Relaxed surfaces of Tm2Be2GeO7 (P-421m)

Miller indices refer to the conventional cell with roughly a = 7.4 Å, c = 4.8 Å. A slab's termination, or an adsorbate's site, needn't be the most stable one. Unless it was free, the lattice is the bulk crystal's, which may come from another functional.

A (100) slab (8 Be, 4 Ge, 28 O and 8 Tm atoms), relaxed in r2SCAN:
48
Lattice="4.7355 0 0 0 7.3055 0 0 0 28.7459" pbc="T T F"
O 0.74 6.431 7.497
O 1.339 2.849 8.11
Tm 2.015 4.868 8.143
Be 4.604 2.633 8.223
O 3.773 1.349 8.439
O 3.768 3.773 8.781
Ge 4.715 7.248 8.794
O 3.543 6.125 9.525
Be 4.347 4.72 9.901
Tm 2.406 2.343 10.023
O 1.046 0.483 10.11
O 1.176 4.84 10.071
O 3.587 4.206 11.272
Tm 2.347 6.178 11.449
Be 0.229 0.953 11.53
O 3.384 0.986 11.549
O 1.01 2.402 11.821
Ge 4.717 3.636 12.476
O 0.885 0.037 12.607
O 1.005 4.89 13.124
Be 0.214 6.311 13.57
O 3.373 6.253 13.617
Tm 2.429 1.131 13.726
O 3.714 3.005 13.753
Tm 2.307 4.783 15.02
O 1.022 6.657 14.993
O 1.362 2.6 15.129
Be 4.522 2.659 15.176
O 3.731 1.237 15.622
O 3.85 3.689 16.139
Ge 0.018 7.288 16.27
O 3.726 6.054 16.925
O 1.352 4.639 17.196
Be 4.507 4.606 17.216
Tm 2.388 2.526 17.296
O 1.148 0.554 17.474
O 3.69 4.135 18.636
O 3.559 1.188 18.675
Tm 2.33 5.995 18.722
Be 0.389 1.067 18.845
O 1.193 2.473 19.221
O 0.968 0.12 19.965
Ge 0.021 3.595 19.952
O 0.963 5.002 20.307
Be 0.131 6.286 20.523
Tm 2.721 1.215 20.603
O 3.396 6.501 20.636
O 3.996 2.778 21.249

A (201) slab (16 Be, 8 Ge, 56 O and 16 Tm atoms), relaxed in r2SCAN:
96
Lattice="7.3055 0 0 0 11.9612 0 0 0 26.5093" pbc="T T F"
O 6.683 0.135 7.691
O 5.96 3.206 7.848
O 2.925 11.301 7.954
O 3.601 2.968 8.205
Be 4.658 4.008 8.191
O 0.459 5.356 8.429
O 4.485 8.425 8.379
Tm 4.927 1.16 8.496
Be 6.391 10.887 8.521
Tm 6.177 6.999 8.667
O 1.172 2.506 8.836
Ge 7.272 3.732 8.835
Ge 3.688 9.954 8.803
O 4.626 5.41 8.89
Tm 1.202 0.335 8.986
O 0.835 7.789 9.168
Be 2.626 2.905 9.395
Tm 2.299 6.166 9.443
O 0.206 10.403 9.404
O 5.077 10.88 9.373
Be 1.056 9.172 9.877
O 3.081 1.376 10.06
O 2.601 9.617 10.141
O 6.23 1.09 10.23
O 6.691 3.862 10.519
O 2.58 4.157 10.464
O 5.941 7.024 10.828
O 3.522 6.863 11.095
Be 6.299 2.333 11.158
Be 4.628 7.888 11.195
Tm 4.749 4.861 11.277
Tm 6.286 10.951 11.36
O 0.513 9.099 11.512
O 1.171 6.245 11.639
Ge 3.649 1.452 11.708
O 4.842 2.722 11.884
Ge 7.292 7.498 11.876
O 1.054 11.708 11.906
O 4.77 9.132 12.007
O 4.278 11.848 12.132
Tm 1.159 4.028 12.256
Tm 2.487 10.033 12.326
O 7.267 2.216 12.362
Be 2.6 6.722 12.386
Be 0.988 1.082 12.734
O 2.403 1.959 12.821
O 3.096 5.243 12.977
O 6.163 4.857 13.098
O 2.51 7.91 13.411
O 6.749 7.524 13.533
O 6.056 10.809 13.688
Be 4.641 11.686 13.775
Be 6.253 6.046 14.124
O 3.614 10.552 14.147
Tm 6.139 2.735 14.184
Tm 4.812 8.74 14.253
O 0.625 0.92 14.377
O 1.118 3.636 14.502
O 4.707 1.06 14.603
Ge 3.639 5.27 14.633
O 1.189 10.046 14.625
Ge 7.302 11.316 14.801
O 4.824 6.523 14.871
O 4.166 3.669 14.997
Tm 2.633 1.816 15.149
Tm 1.097 7.907 15.233
Be 0.975 4.88 15.314
O 7.175 5.905 15.414
Be 2.647 10.434 15.351
O 2.288 5.744 15.682
O 6.232 8.611 16.045
O 3.039 8.905 15.991
O 2.577 11.678 16.28
O 6.254 3.15 16.368
O 6.734 11.392 16.449
Be 4.709 3.596 16.633
O 1.425 1.888 17.137
O 3.859 2.365 17.105
Tm 5.952 6.602 17.066
Be 6.279 9.863 17.114
O 4.487 4.979 17.341
Tm 4.854 0.472 17.524
O 0.974 7.357 17.619
Ge 0.035 2.813 17.706
Ge 3.62 9.036 17.674
O 4.825 10.262 17.673
Tm 2.524 5.769 17.842
Be 2.739 1.881 17.988
Tm 1.274 11.608 18.013
O 0.832 4.343 18.131
O 4.112 7.412 18.08
Be 1.005 8.76 18.319
O 7.254 9.8 18.305
O 6.577 1.467 18.556
O 2.308 9.562 18.661
O 3.031 0.671 18.818

A (211) slab (16 Be, 8 Ge, 56 O and 16 Tm atoms), relaxed in r2SCAN with the first 39 atoms held:
96
Lattice="8.706 0 0 3.5543 10.795 0 0 0 25.9509" pbc="T T F"
O 3.06 3.941 10.952
O 9.539 5.766 11.218
Be 1.453 0.365 11.278
O 4.538 9.678 11.264
Tm 3.216 6.102 11.375
O 3.082 0.17 11.626
Be 4.256 3.254 11.669
O 8.606 8.341 11.725
Tm 6.315 8.439 11.69
Tm 6.958 1.206 11.836
Ge 6.619 4.842 11.781
Be 3.342 9.021 12.009
O 0.635 1.39 12.157
Tm 1.283 3.621 12.222
Be 8.72 6.728 12.166
O 7.698 3.594 12.323
O 5.005 4.583 12.364
O 7.092 6.398 12.389
O 4.107 7.718 12.735
O 11.15 9.945 12.923
O 3.491 2.64 13.028
Ge 3.554 0.907 13.125
O 5.169 0.347 13.432
O 2.578 5.191 13.515
O 9.19 6.866 13.642
O 6.963 8.692 13.907
O 7.114 1.808 13.953
Be 7.584 3.29 13.968
Tm 9.346 9.027 14.064
O 9.212 3.095 14.315
O 2.476 0.472 14.414
Tm 8.891 0.569 14.379
Be 10.386 6.179 14.358
Tm 4.382 4.131 14.525
Ge 4.044 7.767 14.47
Be 5.918 1.152 14.698
O 6.765 4.316 14.846
Tm 7.413 6.546 14.912
Be 6.145 9.653 14.855
O 3.791 7.879 7.647
O 5.131 5.125 8.002
O 8.351 0.267 8.237
O 5.586 1.105 8.163
Ge 3.92 6.339 8.349
O 7.236 6.664 8.383
O 3.527 2.671 8.735
Be 7.594 8.08 8.749
Be 6.832 0.58 8.86
Tm 5.576 3.099 8.86
O 2.498 5.485 8.923
O 9.149 7.96 8.999
Ge 9.065 1.74 9.068
O 9.657 3.415 9.064
Be 6.109 5.913 9.082
Tm 4.431 9.337 9.091
Tm 8.98 5.637 9.185
O 6.679 9.185 9.349
Be 2.622 3.718 9.372
Tm 3.948 0.696 9.573
O 1.674 0.758 9.668
O 7.474 1.968 9.759
O 4.897 6.781 9.925
O 6.823 4.793 10.006
O 9.755 10.509 10.186
Ge 9.707 8.782 10.425
O 11.333 8.215 10.675
O 5.138 2.223 10.875
O 5.179 6.512 14.791
O 11.105 7.555 14.934
O 4.489 9.372 14.969
O 5.048 2.144 15.508
O 10.257 10.666 15.474
O 9.599 5.586 15.648
O 2.625 3.222 15.928
Ge 9.737 3.866 15.874
O 8.729 8.227 16.073
O 6.488 9.682 16.44
O 4.475 4.861 16.516
O 0.715 0.78 16.631
Be 5.165 6.267 16.584
Tm 3.535 1.476 16.834
Be 7.907 9.276 16.799
O 6.675 5.992 16.928
O 8.566 3.325 17.045
Tm 6.279 3.78 17.032
O 4.164 7.436 17.018
Tm 10.684 7.026 17.132
Tm 4.513 9.45 17.242
Be 8.489 1.812 17.258
Ge 10.149 10.682 17.269
Be 3.451 4.251 17.577
O 8.454 10.506 17.614
O 7.093 1.479 17.787
O 11.104 9.332 17.825
O 2.323 5.209 17.959
O 4.25 2.95 18.072
